Relaxed surfaces of Ho2NiAl8 (P4/mmm)

Miller indices refer to the conventional cell with roughly a = 4.2 Å, c = 11.1 Å. A slab's termination, or an adsorbate's site, needn't be the most stable one. Unless it was free, the lattice is the bulk crystal's, which may come from another functional.

A (001) slab with Al8Ni beyond the crystal's formula (Al16Ho2Ni2), relaxed in r2SCAN:
20
Lattice="4.2017 0 0 0 4.2017 0 0 0 33.1104" pbc="T T F"
Al 2.101 2.101 7.744
Al 0 0 7.785
Al 2.101 0 9.684
Al 0 2.101 9.684
Ni 0 0 11.074
Al 2.101 0 12.331
Al 0 2.101 12.331
Ho 0 0 14.448
Al 2.101 2.101 14.394
Al 2.101 0 16.555
Al 0 2.101 16.555
Ho 0 0 18.662
Al 2.101 2.101 18.717
Al 2.101 0 20.78
Al 0 2.101 20.78
Ni 0 0 22.036
Al 2.101 0 23.426
Al 0 2.101 23.426
Al 0 0 25.325
Al 2.101 2.101 25.367

A (001) slab with Al6 beyond the crystal's formula (Al14Ho2Ni), relaxed in r2SCAN:
17
Lattice="4.2017 0 0 0 4.2017 0 0 0 30.6491" pbc="T T F"
Al 2.101 2.101 7.673
Al 0 0 7.819
Al 2.101 0 9.708
Al 0 2.101 9.708
Ho 0 0 11.939
Al 2.101 2.101 11.951
Al 2.101 0 14.018
Al 0 2.101 14.018
Ni 0 0 15.325
Al 2.101 0 16.631
Al 0 2.101 16.631
Ho 0 0 18.71
Al 2.101 2.101 18.698
Al 2.101 0 20.941
Al 0 2.101 20.941
Al 0 0 22.831
Al 2.101 2.101 22.976

A (001) slab with Al6Ho2Ni beyond the crystal's formula (Al14Ho4Ni2), relaxed in r2SCAN:
20
Lattice="4.2017 0 0 0 4.2017 0 0 0 33.1104" pbc="T T F"
Ho 0 0 7.613
Al 2.101 2.101 7.938
Al 2.101 0 9.752
Al 0 2.101 9.752
Ni 0 0 11.056
Al 2.101 0 12.371
Al 0 2.101 12.371
Al 2.101 2.101 14.401
Ho 0 0 14.457
Al 2.101 0 16.555
Al 0 2.101 16.555
Ho 0 0 18.654
Al 2.101 2.101 18.71
Al 2.101 0 20.739
Al 0 2.101 20.739
Ni 0 0 22.054
Al 2.101 0 23.358
Al 0 2.101 23.358
Al 2.101 2.101 25.173
Ho 0 0 25.497

A (001) slab with Al24Ho4 beyond the crystal's formula (Al40Ho8Ni2), relaxed in r2SCAN:
50
Lattice="5.9421 0 0 0 5.9421 0 0 0 43.9882" pbc="T T F"
Al 0.003 2.968 10.142
Al 2.974 5.939 10.142
Al 2.974 2.969 10.283
Al 0.002 5.939 10.283
Al 1.488 1.483 12.179
Al 4.459 1.483 12.18
Al 1.488 4.454 12.18
Al 4.459 4.454 12.18
Al 0.002 2.969 14.321
Al 2.973 5.94 14.321
Ho 2.973 2.968 14.396
Ho 0.003 5.94 14.396
Al 1.487 1.484 16.488
Al 4.458 1.484 16.488
Al 1.487 4.455 16.488
Al 4.458 4.455 16.488
Al 0.001 2.97 18.645
Ho 2.972 2.97 18.606
Ho 0.001 5.941 18.606
Al 2.972 5.941 18.645
Al 1.486 1.485 20.684
Al 4.457 1.485 20.684
Al 1.486 4.456 20.684
Al 4.457 4.456 20.684
Ni 0 0 21.994
Ni 2.971 2.971 21.994
Al 1.485 1.486 23.305
Al 4.456 1.486 23.305
Al 1.485 4.457 23.305
Al 4.456 4.457 23.305
Al 2.97 0.001 25.343
Al 5.941 2.972 25.343
Ho 5.941 0.001 25.382
Ho 2.97 2.972 25.382
Al 1.484 1.487 27.501
Al 4.455 1.487 27.501
Al 1.484 4.458 27.501
Al 4.455 4.458 27.501
Ho 5.939 0.002 29.592
Ho 2.969 2.974 29.592
Al 2.969 0.002 29.667
Al 5.94 2.973 29.667
Al 1.483 1.488 31.808
Al 4.454 1.488 31.809
Al 1.483 4.459 31.809
Al 4.454 4.459 31.809
Al 5.94 0.003 33.705
Al 2.968 2.973 33.705
Al 2.968 0.003 33.846
Al 5.939 2.974 33.846

A (001) slab with Al4Ho2 beyond the crystal's formula (Al12Ho4Ni), relaxed in r2SCAN:
17
Lattice="4.2017 0 0 0 4.2017 0 0 0 30.6491" pbc="T T F"
Ho 0 0 7.582
Al 2.101 2.101 7.881
Al 2.101 0 9.758
Al 0 2.101 9.758
Ho 0 0 11.913
Al 2.101 2.101 12.001
Al 2.101 0 14.016
Al 0 2.101 14.016
Ni 0 0 15.325
Al 2.101 0 16.633
Al 0 2.101 16.633
Al 2.101 2.101 18.648
Ho 0 0 18.736
Al 2.101 0 20.891
Al 0 2.101 20.891
Al 2.101 2.101 22.768
Ho 0 0 23.067
